Relaxed surfaces of MoN2H2 (P63/mmc)

Miller indices refer to the conventional cell with roughly a = 2.9 Å, c = 11.4 Å. A slab's termination, or an adsorbate's site, needn't be the most stable one. Unless it was free, the lattice is the bulk crystal's, which may come from another functional.

A (0001) slab (4 H, 2 Mo and 4 N atoms), relaxed in r2SCAN+rVV10:
10
Lattice="2.9241 0 0 -1.462 2.5323 0 0 0 24.3947" pbc="T T F"
H 1.462 0.844 7.298
N 1.462 0.844 8.312
Mo 0 0 9.518
N 1.462 0.844 10.726
H 1.462 0.844 11.739
H 0 1.688 12.656
N 0 1.688 13.669
Mo 0 0 14.877
N 0 1.688 16.083
H 0 1.688 17.096
